Relaxed structures from a DFT study of a vacancy of Ca next to interstitial H in CaF2 (Fm-3m)

They can include metastable forms and reference structures, such as a clean host or a free molecule. Learned potentials proposed many of the starting structures, and made any amorphous part.

A periodic cell (Ca39F80H, net moment 1 μB), relaxed in HSE06:
120
Lattice="-5.4676 8.2014 8.2014 -8.2014 8.2014 -5.4676 -8.2014 -5.4676 8.2014" pbc="T T T"
Ca -8.208 8.19 -5.442
F -6.85 6.831 -4.097
Ca -8.198 5.464 -2.724
F -6.826 4.098 -1.366
F -4.098 4.083 -1.374
F -6.815 6.839 -1.366
F -9.576 9.592 -1.373
F -9.492 6.849 -1.35
Ca -10.953 5.484 0.007
Ca -5.464 5.469 -0.003
Ca -8.185 8.208 -0.002
Ca -10.836 11.031 -0.019
Ca -2.755 2.73 0.051
F -12.369 9.494 0.843
F -6.832 1.374 1.252
F -1.366 1.356 1.372
F -12.334 4.032 1.365
F -9.577 4.105 1.366
F -6.846 4.105 1.367
F -4.117 4.105 1.366
F -6.794 6.843 1.368
F -9.48 6.851 1.359
F -9.62 9.593 1.395
F -12.278 12.25 1.38
F -12.136 6.674 1.536
F -4.1 1.374 1.556
Ca -8.216 0.071 2.745
Ca -10.945 2.735 2.738
Ca -13.624 5.47 2.709
Ca -8.194 5.465 2.733
Ca -10.899 8.111 2.717
Ca -13.758 10.968 2.706
Ca -2.719 -0.068 2.778
Ca -5.536 2.76 2.762
F -12.299 9.569 3.826
F -7.009 1.539 3.923
F -3.94 -1.534 3.955
F -15.037 6.832 3.992
F -9.653 1.34 4.109
F -12.341 1.359 4.106
F -15.027 4.099 4.103
F -12.299 4.103 4.103
F -9.565 4.091 4.103
F -4.068 4.101 4.09
F -6.813 4.18 4.109
F -9.568 6.81 4.095
F -6.834 6.863 4.107
F -9.577 9.548 4.139
F -15.046 12.304 4.092
F -12.308 12.297 4.11
F -15.043 15.024 4.116
F -12.298 6.838 4.203
F -15.023 9.567 4.17
F -6.73 -1.25 4.385
F -4.116 1.361 4.363
H -6.598 -1.128 5.44
Ca -16.386 5.47 5.437
Ca -13.674 8.195 5.443
Ca -10.938 10.931 5.44
Ca -10.948 -0.005 5.476
Ca -13.671 2.736 5.472
Ca -8.188 2.715 5.464
Ca -10.936 5.447 5.486
Ca -5.464 5.485 5.465
Ca -8.232 8.174 5.482
Ca -16.405 10.931 5.48
F -6.792 -1.331 6.641
F -12.307 9.566 6.701
F -6.879 -4.091 6.844
F -9.555 -1.401 6.848
F -9.634 1.343 6.825
F -12.317 1.362 6.838
F -15.037 4.115 6.845
F -12.309 4.101 6.841
F -9.569 4.092 6.847
F -6.826 4.183 6.817
F -15.017 6.837 6.789
F -9.579 6.829 6.811
F -17.724 6.856 6.818
F -6.834 6.859 6.844
F -17.773 9.545 6.834
F -15.039 12.307 6.822
F -12.3 6.837 6.933
F -15.03 9.571 6.86
F -9.591 9.566 6.914
F -17.793 12.225 6.851
F -6.988 1.527 6.978
Ca -8.191 0.047 8.167
Ca -10.934 2.733 8.198
Ca -13.664 5.476 8.228
Ca -8.208 5.473 8.193
Ca -16.378 8.222 8.198
Ca -10.941 8.199 8.224
Ca -19.14 10.923 8.209
Ca -13.677 10.952 8.181
F -9.575 6.848 9.5
F -9.572 -1.363 9.569
F -12.284 1.37 9.57
F -9.555 1.374 9.559
F -15.051 4.113 9.582
F -12.299 4.104 9.571
F -9.565 4.106 9.579
F -15.031 6.848 9.555
F -17.738 6.855 9.573
F -17.772 9.544 9.569
F -20.505 9.554 9.577
F -15.031 9.586 9.577
F -12.305 6.838 9.738
Ca -10.925 0.011 10.918
Ca -13.664 2.736 10.928
Ca -16.404 5.468 10.938
Ca -19.141 8.2 10.947
Ca -10.869 5.46 10.957
F -12.302 1.39 12.299
F -15.075 4.078 12.307
F -12.337 4.168 12.307
F -17.753 6.822 12.295
F -14.976 6.803 12.298
Ca -13.791 5.354 13.701
F -15.09 4.076 15.059

A periodic cell (Ca39F80H, charge -1), relaxed in HSE06:
120
Lattice="-5.4676 8.2014 8.2014 -8.2014 8.2014 -5.4676 -8.2014 -5.4676 8.2014" pbc="T T T"
Ca -8.205 8.208 -5.459
F -6.857 6.832 -4.097
F -6.857 4.104 -1.37
F -4.144 4.099 -1.369
F -9.676 6.828 -1.374
F -6.886 6.831 -1.371
F -9.502 9.553 -1.365
Ca -8.205 2.743 0.007
Ca -2.75 2.745 0.003
Ca -5.484 5.459 0.004
Ca -8.2 8.203 0.002
Ca -10.969 10.906 0.008
Ca -10.966 5.486 0.055
F -4.114 1.35 1.303
F -6.833 1.35 1.307
F -12.316 4.037 1.35
F -1.381 1.375 1.375
F -9.583 4.109 1.375
F -6.848 4.104 1.366
F -4.108 4.102 1.364
F -9.502 6.837 1.352
F -6.804 6.842 1.368
F -9.486 9.563 1.361
F -12.308 12.36 1.356
F -12.162 6.684 1.529
F -12.15 9.705 1.503
Ca -8.192 0.081 2.74
Ca -10.952 2.737 2.744
Ca -13.671 5.509 2.729
Ca -8.202 5.474 2.744
Ca -10.969 8.209 2.705
Ca -13.662 10.89 2.689
Ca -2.764 0.056 2.752
Ca -5.469 2.729 2.775
F -6.986 1.531 3.948
F -3.96 1.529 3.95
F -4.298 -1.327 4.14
F -12.345 1.365 4.099
F -9.649 1.353 4.102
F -15.05 4.1 4.103
F -12.309 4.098 4.102
F -9.572 4.099 4.1
F -6.825 4.181 4.108
F -4.103 4.192 4.103
F -9.564 6.835 4.106
F -6.832 6.878 4.094
F -9.562 9.579 4.092
F -15.033 12.303 4.102
F -12.287 12.306 4.104
F -15.046 15.045 4.099
F -6.556 -1.242 4.226
F -15.027 6.843 4.181
F -12.304 6.837 4.192
F -15.02 9.558 4.175
F -12.308 9.557 4.159
H -5.507 -1.119 4.349
Ca -8.192 -2.727 5.548
Ca -10.948 -0.003 5.465
Ca -13.686 2.738 5.459
Ca -8.162 2.711 5.473
Ca -16.403 5.478 5.474
Ca -10.929 5.463 5.466
Ca -5.462 5.498 5.467
Ca -13.663 8.201 5.497
Ca -8.21 8.216 5.457
Ca -16.375 10.915 5.466
Ca -10.947 10.928 5.455
Ca -13.698 13.664 5.463
F -6.833 -4.161 6.817
F -9.649 -1.365 6.821
F -9.638 1.349 6.816
F -12.351 1.36 6.827
F -15.006 4.102 6.842
F -12.294 4.094 6.826
F -9.564 4.101 6.833
F -6.819 4.175 6.824
F -17.765 6.84 6.835
F -9.564 6.835 6.843
F -6.837 6.877 6.83
F -17.765 9.577 6.835
F -12.297 9.572 6.844
F -9.571 9.567 6.81
F -17.766 12.322 6.804
F -15.046 12.301 6.844
F -15.033 6.828 6.878
F -12.294 6.825 6.905
F -15.038 9.565 6.876
F -6.986 -1.519 6.998
F -6.988 1.516 6.983
Ca -8.162 0.005 8.178
Ca -10.926 2.696 8.163
Ca -13.67 5.47 8.21
Ca -8.174 5.466 8.181
Ca -16.411 8.191 8.216
Ca -10.931 8.204 8.203
Ca -19.132 10.937 8.204
F -12.281 4.067 9.534
F -9.546 4.066 9.533
F -9.572 -1.368 9.566
F -12.294 1.359 9.562
F -9.564 1.366 9.568
F -14.995 4.11 9.577
F -17.764 6.826 9.579
F -9.565 6.805 9.588
F -15.029 6.852 9.583
F -17.772 9.544 9.567
F -20.499 9.578 9.572
F -15.04 9.584 9.582
F -12.302 6.804 9.662
Ca -10.9 5.355 10.822
Ca -10.929 -0.001 10.93
Ca -13.67 2.743 10.937
Ca -16.382 5.466 10.934
Ca -19.149 8.189 10.928
F -12.294 1.438 12.293
F -15.029 4.115 12.319
F -12.302 4.194 12.271
F -17.719 6.832 12.299
F -14.887 6.835 12.303
F -15.04 4.115 15.052

A periodic cell (Ca39F80H, net moment 1 μB), relaxed in DD-r2SCAN (45.6% exact exchange):
120
Lattice="-5.4035 8.1053 8.1053 -8.1053 8.1053 -5.4035 -8.1053 -5.4035 8.1053" pbc="T T T"
Ca -8.114 8.092 -5.369
F -6.765 6.749 -4.043
Ca -8.113 5.419 -2.674
F -4.055 4.039 -1.361
F -6.748 4.051 -1.352
F -9.403 6.777 -1.325
F -6.738 6.76 -1.342
F -9.4 9.481 -1.345
Ca -10.728 10.886 -0.077
Ca -8.111 2.72 -0.011
Ca -2.723 2.699 0.033
Ca -10.827 5.434 0.014
Ca -5.397 5.4 0.004
Ca -8.093 8.109 0
F -12.411 9.191 0.538
F -6.765 1.35 1.256
F -4.063 1.35 1.377
F -1.35 1.354 1.365
F -12.184 4.006 1.355
F -6.752 4.049 1.351
F -9.461 4.058 1.36
F -4.052 4.059 1.358
F -9.365 6.761 1.365
F -6.716 6.76 1.356
F -9.602 9.471 1.371
F -12.143 12.009 1.368
F -12.006 6.643 1.521
Ca -2.719 -0.019 2.744
Ca -8.121 0.072 2.711
Ca -10.816 2.704 2.71
Ca -5.426 2.693 2.73
Ca -13.471 5.414 2.678
Ca -8.08 5.38 2.708
Ca -10.736 7.984 2.743
Ca -13.627 10.875 2.739
F -12.158 9.453 3.77
F -3.92 -1.487 3.935
F -6.9 1.492 3.904
F -3.955 1.461 4.038
F -14.846 6.76 3.97
F -12.19 1.335 4.057
F -9.528 1.328 4.064
F -9.448 4.034 4.064
F -14.846 4.054 4.051
F -12.154 4.054 4.061
F -6.726 4.105 4.07
F -4.023 4.118 4.058
F -9.433 6.707 4.076
F -6.746 6.772 4.062
F -9.46 9.426 4.07
F -14.853 9.467 4.134
F -14.892 12.183 4.079
F -12.181 12.16 4.068
F -14.87 14.862 4.073
F -12.139 6.752 4.156
F -6.652 -1.228 4.337
H -6.509 -1.1 5.346
Ca -10.815 -0.005 5.411
Ca -13.505 2.702 5.41
Ca -8.076 2.678 5.406
Ca -16.185 5.408 5.376
Ca -10.801 5.371 5.435
Ca -5.402 5.414 5.402
Ca -13.514 8.096 5.39
Ca -8.123 8.078 5.424
Ca -16.223 10.81 5.435
Ca -10.811 10.804 5.375
F -6.724 -1.332 6.587
F -12.164 9.457 6.635
F -9.499 1.329 6.748
F -17.52 6.781 6.722
F -14.845 6.758 6.728
F -9.469 6.751 6.747
F -6.793 -4.06 6.767
F -9.449 -1.379 6.76
F -12.164 1.345 6.758
F -12.156 4.05 6.771
F -9.448 4.042 6.776
F -14.835 4.065 6.766
F -6.75 4.137 6.762
F -12.162 6.754 6.836
F -6.753 6.777 6.768
F -17.567 9.442 6.764
F -14.854 9.459 6.781
F -9.476 9.458 6.765
F -17.586 12.099 6.78
F -14.867 12.169 6.761
F -6.857 1.498 6.905
Ca -8.086 0.037 8.074
Ca -10.802 2.7 8.108
Ca -13.505 5.412 8.136
Ca -8.122 5.423 8.112
Ca -16.193 8.124 8.105
Ca -10.813 8.112 8.114
Ca -18.92 10.8 8.121
F -9.446 -1.34 9.445
F -17.546 6.766 9.442
F -9.474 6.766 9.407
F -12.144 1.358 9.458
F -9.44 1.363 9.452
F -14.904 4.065 9.471
F -12.164 4.057 9.467
F -9.461 4.058 9.474
F -14.866 6.767 9.454
F -20.266 9.41 9.471
F -17.571 9.437 9.463
F -14.865 9.475 9.464
F -12.169 6.755 9.612
Ca -10.797 0.021 10.788
Ca -13.507 2.708 10.805
Ca -16.229 5.402 10.803
Ca -10.745 5.404 10.831
Ca -18.919 8.089 10.815
F -17.553 6.737 12.146
F -12.158 1.399 12.16
F -14.9 4.03 12.164
F -12.192 4.134 12.169
F -14.806 6.722 12.154
Ca -13.623 5.298 13.548
F -14.904 4.025 14.891

A periodic cell (Ca39F80H, charge -1), relaxed in DD-r2SCAN (45.6% exact exchange):
120
Lattice="-5.4035 8.1053 8.1053 -8.1053 8.1053 -5.4035 -8.1053 -5.4035 8.1053" pbc="T T T"
Ca -8.108 8.109 -5.395
F -6.772 6.749 -4.051
F -4.087 4.049 -1.356
F -6.771 4.054 -1.356
F -9.536 6.747 -1.358
F -6.789 6.748 -1.357
F -9.394 9.441 -1.35
Ca -8.108 2.71 0.004
Ca -2.715 2.708 0.004
Ca -10.838 5.425 0.042
Ca -5.415 5.394 0.001
Ca -8.101 8.104 -0.001
Ca -10.836 10.778 0.004
F -6.752 1.336 1.292
F -4.064 1.334 1.293
F -12.17 3.995 1.334
F -6.764 4.054 1.348
F -4.056 4.054 1.346
F -9.394 6.755 1.336
F -9.375 9.45 1.345
F -12.159 12.214 1.338
F -1.363 1.355 1.357
F -9.468 4.059 1.355
F -6.726 6.761 1.35
F -12.026 6.612 1.497
F -12.007 9.588 1.483
Ca -2.733 0.042 2.724
Ca -8.097 0.076 2.702
Ca -10.82 2.705 2.708
Ca -5.402 2.695 2.738
Ca -13.508 5.439 2.695
Ca -8.104 5.407 2.707
Ca -10.836 8.109 2.672
Ca -13.5 10.764 2.659
F -6.893 1.497 3.905
F -3.921 1.497 3.91
F -12.193 1.346 4.049
F -9.527 1.337 4.049
F -9.457 4.048 4.049
F -6.749 6.792 4.044
F -9.445 9.465 4.044
F -4.226 -1.329 4.075
F -14.869 4.049 4.054
F -12.162 4.048 4.054
F -6.744 4.124 4.056
F -4.051 4.134 4.052
F -14.85 6.758 4.124
F -12.156 6.754 4.134
F -9.45 6.753 4.055
F -14.842 9.443 4.12
F -12.159 9.444 4.109
F -14.854 12.156 4.051
F -12.144 12.159 4.054
F -14.869 14.865 4.052
F -6.477 -1.225 4.179
H -5.47 -1.093 4.31
Ca -10.815 -0.006 5.398
Ca -13.52 2.703 5.394
Ca -8.065 2.677 5.405
Ca -16.209 5.409 5.407
Ca -10.799 5.397 5.4
Ca -5.396 5.429 5.4
Ca -13.501 8.101 5.429
Ca -8.111 8.115 5.393
Ca -16.182 10.784 5.399
Ca -10.815 10.799 5.39
Ca -13.531 13.503 5.397
Ca -8.097 -2.702 5.48
F -6.752 -4.112 6.74
F -9.527 -1.355 6.741
F -12.195 1.341 6.745
F -9.517 1.33 6.734
F -12.15 4.045 6.748
F -6.737 4.119 6.741
F -6.754 6.79 6.749
F -9.457 9.453 6.733
F -17.555 12.166 6.724
F -14.831 4.052 6.761
F -9.451 4.05 6.751
F -14.855 6.746 6.792
F -12.147 6.742 6.817
F -17.555 6.757 6.753
F -9.45 6.753 6.758
F -17.555 9.459 6.753
F -14.859 9.451 6.79
F -12.152 9.458 6.763
F -14.869 12.157 6.76
F -6.893 -1.499 6.901
F -6.899 1.491 6.895
Ca -8.065 0.001 8.081
Ca -10.795 2.664 8.068
Ca -13.505 5.403 8.113
Ca -8.077 5.399 8.083
Ca -16.217 8.095 8.115
Ca -10.8 8.105 8.105
Ca -18.905 10.807 8.105
F -12.15 1.344 9.448
F -12.135 4.02 9.424
F -9.429 4.015 9.419
F -9.457 -1.354 9.452
F -9.451 1.347 9.454
F -14.819 4.059 9.463
F -17.551 6.745 9.465
F -12.153 6.726 9.547
F -9.45 6.724 9.464
F -14.846 6.77 9.468
F -17.563 9.435 9.453
F -20.257 9.465 9.458
F -14.864 9.47 9.463
Ca -10.761 5.298 10.702
Ca -10.799 -0.004 10.801
Ca -13.505 2.709 10.806
Ca -16.188 5.401 10.805
Ca -18.921 8.092 10.799
F -12.147 1.413 12.146
F -12.153 4.144 12.13
F -14.846 4.064 12.174
F -17.516 6.749 12.153
F -14.72 6.752 12.156
F -14.864 4.06 14.874

A periodic cell (Ca39F80H, net moment 1 μB), relaxed in r2SCAN:
120
Lattice="-5.4383 8.1575 8.1575 -8.1575 8.1575 -5.4383 -8.1575 -5.4383 8.1575" pbc="T T T"
Ca -8.165 8.149 -5.419
F -6.811 6.794 -4.078
F -6.787 4.073 -1.364
F -4.072 4.059 -1.366
F -6.781 6.8 -1.363
F -9.539 9.54 -1.371
F -9.445 6.805 -1.347
Ca -2.739 2.716 0.049
Ca -5.436 5.438 -0.006
Ca -10.894 5.451 0.002
Ca -8.142 8.164 -0.005
Ca -10.783 10.969 -0.009
F -12.275 9.475 0.989
F -6.793 1.368 1.263
F -9.441 6.812 1.344
F -1.362 1.347 1.362
F -12.264 4.012 1.354
F -9.524 4.081 1.355
F -6.81 4.083 1.357
F -4.097 4.081 1.359
F -6.766 6.805 1.356
F -9.547 9.54 1.376
F -12.214 12.21 1.362
F -12.09 6.648 1.5
F -4.078 1.366 1.569
Ca -8.163 0.062 2.737
Ca -10.884 2.718 2.72
Ca -13.55 5.44 2.691
Ca -8.157 5.439 2.714
Ca -10.857 8.08 2.682
Ca -13.672 10.896 2.673
Ca -2.702 -0.073 2.763
Ca -5.512 2.747 2.751
F -12.235 9.517 3.85
F -3.935 -1.509 3.948
F -6.954 1.514 3.924
F -14.96 6.794 3.965
F -9.592 1.335 4.086
F -12.268 1.354 4.082
F -14.948 4.077 4.076
F -12.235 4.08 4.077
F -9.518 4.072 4.076
F -4.05 4.063 4.065
F -6.785 4.155 4.085
F -9.525 6.78 4.067
F -6.8 6.824 4.081
F -14.945 9.514 4.132
F -9.528 9.5 4.105
F -14.963 12.233 4.062
F -12.242 12.227 4.077
F -14.961 14.942 4.09
F -12.236 6.8 4.158
F -6.711 -1.264 4.328
F -4.117 1.33 4.406
H -6.56 -1.119 5.419
Ca -10.889 -0.007 5.444
Ca -13.599 2.722 5.439
Ca -8.148 2.702 5.432
Ca -16.301 5.441 5.406
Ca -10.879 5.422 5.449
Ca -5.436 5.456 5.434
Ca -8.191 8.132 5.447
Ca -13.598 8.153 5.41
Ca -16.316 10.874 5.443
Ca -10.881 10.87 5.41
Ca -13.591 13.586 5.44
F -6.74 -1.304 6.587
F -12.24 9.512 6.689
F -6.838 -4.056 6.804
F -9.496 -1.393 6.811
F -9.582 1.34 6.787
F -12.252 1.355 6.798
F -14.962 4.094 6.802
F -12.247 4.08 6.802
F -9.521 4.072 6.807
F -6.792 4.152 6.775
F -17.632 6.82 6.781
F -14.938 6.799 6.752
F -9.531 6.793 6.777
F -6.799 6.819 6.803
F -17.678 9.497 6.795
F -14.949 9.518 6.813
F -17.694 12.167 6.81
F -14.957 12.238 6.782
F -6.944 1.502 6.919
F -12.236 6.801 6.873
F -9.539 9.515 6.877
Ca -8.15 0.049 8.121
Ca -8.164 5.441 8.147
Ca -13.602 10.89 8.137
Ca -10.878 2.722 8.153
Ca -13.591 5.447 8.178
Ca -16.289 8.177 8.152
Ca -10.887 8.153 8.179
Ca -19.038 10.866 8.16
F -9.521 -1.354 9.515
F -12.223 1.361 9.515
F -9.508 1.367 9.506
F -14.962 4.09 9.525
F -12.231 4.084 9.52
F -9.514 4.086 9.525
F -17.643 6.82 9.525
F -14.949 6.81 9.506
F -9.52 6.813 9.456
F -20.396 9.517 9.522
F -17.676 9.495 9.514
F -14.947 9.531 9.523
F -12.238 6.801 9.657
Ca -10.869 0.008 10.859
Ca -13.592 2.719 10.865
Ca -16.315 5.439 10.877
Ca -10.819 5.437 10.902
Ca -19.038 8.16 10.886
F -12.236 1.37 12.229
F -14.994 4.055 12.235
F -12.269 4.13 12.24
F -17.662 6.787 12.229
F -14.907 6.769 12.233
Ca -13.712 5.33 13.615
F -15.008 4.054 14.974

A periodic cell (Ca39F80H, charge -1), relaxed in r2SCAN:
120
Lattice="-5.4383 8.1575 8.1575 -8.1575 8.1575 -5.4383 -8.1575 -5.4383 8.1575" pbc="T T T"
F -6.816 6.793 -4.078
F -6.816 4.079 -1.364
F -4.113 4.075 -1.364
F -9.625 6.79 -1.367
F -6.844 6.792 -1.366
F -9.453 9.503 -1.36
Ca -8.157 2.724 0.007
Ca -2.73 2.729 -0.001
Ca -5.451 5.427 0.002
Ca -8.155 8.157 0
Ca -10.908 10.846 0.006
Ca -10.902 5.452 0.056
F -6.79 1.342 1.305
F -4.088 1.344 1.298
F -12.245 4.017 1.344
F -9.453 6.797 1.346
F -12.238 12.29 1.348
F -1.37 1.367 1.364
F -9.528 4.083 1.368
F -6.808 4.079 1.359
F -4.081 4.079 1.355
F -6.77 6.801 1.359
F -9.44 9.51 1.353
F -12.103 6.656 1.505
F -12.093 9.642 1.485
Ca -8.136 0.067 2.732
Ca -2.745 0.056 2.733
Ca -16.315 2.726 2.724
Ca -10.887 2.718 2.729
Ca -8.155 5.441 2.729
Ca -13.594 5.477 2.71
Ca -10.908 8.163 2.689
Ca -13.587 10.831 2.674
Ca -5.436 2.71 2.758
F -6.927 1.502 3.941
F -3.946 1.505 3.937
F -4.29 -1.301 4.138
F -9.583 1.345 4.08
F -12.271 1.355 4.076
F -14.965 4.078 4.079
F -12.239 4.074 4.079
F -9.516 4.074 4.077
F -6.786 4.149 4.086
F -4.077 4.158 4.08
F -14.944 6.804 4.149
F -9.51 6.797 4.084
F -6.793 6.834 4.072
F -14.938 9.507 4.147
F -12.238 9.505 4.133
F -9.508 9.526 4.069
F -14.954 12.236 4.079
F -12.226 12.238 4.081
F -14.963 14.966 4.077
F -6.549 -1.263 4.176
F -12.234 6.799 4.158
H -5.46 -1.115 4.323
Ca -10.885 -0.007 5.432
Ca -13.609 2.721 5.427
Ca -8.114 2.692 5.441
Ca -16.312 5.448 5.441
Ca -10.867 5.432 5.435
Ca -5.43 5.464 5.436
Ca -8.161 8.171 5.428
Ca -16.287 10.858 5.435
Ca -10.886 10.869 5.425
Ca -13.622 13.59 5.432
Ca -8.136 -2.707 5.506
Ca -13.587 8.155 5.464
F -6.79 -4.133 6.781
F -9.583 -1.359 6.784
F -12.279 1.35 6.788
F -9.578 1.34 6.778
F -14.927 4.078 6.802
F -12.228 4.07 6.789
F -9.51 4.077 6.796
F -6.78 4.146 6.788
F -17.667 6.803 6.797
F -14.951 6.79 6.834
F -9.509 6.797 6.809
F -6.797 6.836 6.793
F -17.667 9.528 6.798
F -14.955 9.512 6.836
F -12.229 9.519 6.808
F -9.517 9.515 6.775
F -14.962 12.234 6.809
F -17.667 12.267 6.769
F -6.927 -1.498 6.941
F -6.937 1.496 6.935
F -12.225 6.786 6.854
Ca -8.114 0.003 8.13
Ca -10.865 2.68 8.119
Ca -8.13 5.435 8.139
Ca -13.595 5.438 8.161
Ca -16.319 8.146 8.172
Ca -10.87 8.157 8.158
Ca -19.027 10.877 8.157
F -9.517 -1.362 9.512
F -12.228 1.351 9.509
F -9.51 1.358 9.515
F -12.221 4.043 9.482
F -9.497 4.043 9.482
F -14.918 4.082 9.521
F -17.665 6.787 9.526
F -14.942 6.81 9.529
F -9.51 6.769 9.548
F -20.386 9.527 9.519
F -17.674 9.494 9.515
F -14.953 9.527 9.531
F -12.231 6.768 9.588
Ca -10.852 5.329 10.767
Ca -10.867 -0.004 10.871
Ca -13.595 2.722 10.876
Ca -16.293 5.436 10.874
Ca -19.043 8.144 10.869
F -12.225 1.416 12.225
F -14.942 4.09 12.249
F -12.231 4.149 12.206
F -17.633 6.793 12.231
F -14.829 6.796 12.234
F -14.953 4.092 14.965

A periodic cell (Ca39F80H, net moment 1 μB), relaxed in HSEsol:
120
Lattice="-5.3992 8.0988 8.0988 -8.0988 8.0988 -5.3992 -8.0988 -5.3992 8.0988" pbc="T T T"
Ca -8.105 8.091 -5.38
F -6.762 6.746 -4.048
Ca -8.094 5.393 -2.694
F -6.738 4.045 -1.354
F -4.043 4.03 -1.356
F -6.732 6.752 -1.351
F -9.465 9.474 -1.362
F -9.377 6.759 -1.337
Ca -2.719 2.695 0.047
Ca -10.815 5.413 0.003
Ca -5.396 5.399 -0.005
Ca -8.084 8.106 -0.005
Ca -10.7 10.896 -0.014
F -12.202 9.394 0.898
F -6.744 1.358 1.254
F -12.175 3.982 1.347
F -9.454 4.051 1.347
F -6.759 4.054 1.347
F -4.066 4.052 1.349
F -9.371 6.763 1.337
F -6.717 6.755 1.347
F -1.349 1.339 1.352
F -9.489 9.472 1.367
F -12.125 12.113 1.356
F -4.047 1.357 1.541
F -11.996 6.595 1.5
Ca -2.683 -0.069 2.741
Ca -8.103 0.058 2.719
Ca -10.803 2.697 2.702
Ca -5.47 2.725 2.729
Ca -13.448 5.396 2.677
Ca -8.096 5.398 2.696
Ca -10.773 8.018 2.671
Ca -13.579 10.825 2.664
F -12.148 9.448 3.816
F -3.901 -1.502 3.915
F -6.907 1.507 3.892
F -14.85 6.746 3.933
F -14.838 4.048 4.047
F -9.448 4.043 4.049
F -4.02 4.038 4.037
F -9.454 6.729 4.041
F -14.858 12.149 4.038
F -12.18 1.343 4.054
F -9.523 1.324 4.058
F -12.145 4.049 4.051
F -6.734 4.124 4.057
F -12.147 6.75 4.131
F -6.75 6.774 4.053
F -14.84 9.447 4.108
F -9.46 9.43 4.075
F -12.156 12.141 4.05
F -14.852 14.837 4.06
F -6.675 -1.268 4.292
F -4.08 1.327 4.368
H -6.519 -1.118 5.394
Ca -10.812 -0.007 5.405
Ca -13.5 2.701 5.402
Ca -8.088 2.682 5.394
Ca -16.182 5.403 5.366
Ca -10.8 5.382 5.413
Ca -5.397 5.415 5.396
Ca -13.499 8.095 5.371
Ca -8.131 8.072 5.409
Ca -16.201 10.798 5.409
Ca -10.804 10.791 5.371
F -6.686 -1.29 6.531
F -12.153 9.445 6.641
F -9.515 1.33 6.741
F -6.743 4.125 6.73
F -9.461 6.744 6.729
F -17.502 6.774 6.73
F -14.83 6.752 6.703
F -17.55 9.43 6.748
F -14.849 12.151 6.736
F -6.789 -4.023 6.756
F -9.423 -1.383 6.761
F -12.164 1.345 6.75
F -9.452 4.043 6.759
F -14.852 4.065 6.753
F -12.158 4.051 6.755
F -12.147 6.753 6.822
F -6.749 6.771 6.755
F -9.47 9.446 6.82
F -14.841 9.451 6.766
F -17.569 12.081 6.763
F -6.899 1.499 6.882
Ca -8.097 0.052 8.069
Ca -10.801 2.703 8.096
Ca -13.493 5.409 8.119
Ca -8.107 5.404 8.091
Ca -16.17 8.12 8.095
Ca -10.807 8.096 8.12
Ca -18.901 10.787 8.102
Ca -13.504 10.811 8.08
F -9.453 -1.344 9.446
F -12.136 1.352 9.448
F -9.441 1.359 9.441
F -14.842 6.76 9.438
F -9.453 6.764 9.388
F -17.549 9.426 9.447
F -14.859 4.06 9.456
F -12.147 4.055 9.453
F -9.448 4.057 9.458
F -17.515 6.773 9.455
F -20.249 9.446 9.455
F -14.839 9.462 9.455
F -12.15 6.753 9.582
Ca -10.792 0.009 10.782
Ca -13.495 2.698 10.787
Ca -16.201 5.399 10.798
Ca -10.745 5.4 10.825
Ca -18.902 8.101 10.809
F -12.148 1.36 12.143
F -14.888 4.024 12.145
F -17.539 6.737 12.141
F -14.808 6.718 12.146
F -12.183 4.093 12.153
Ca -13.617 5.288 13.512
F -14.9 4.024 14.866
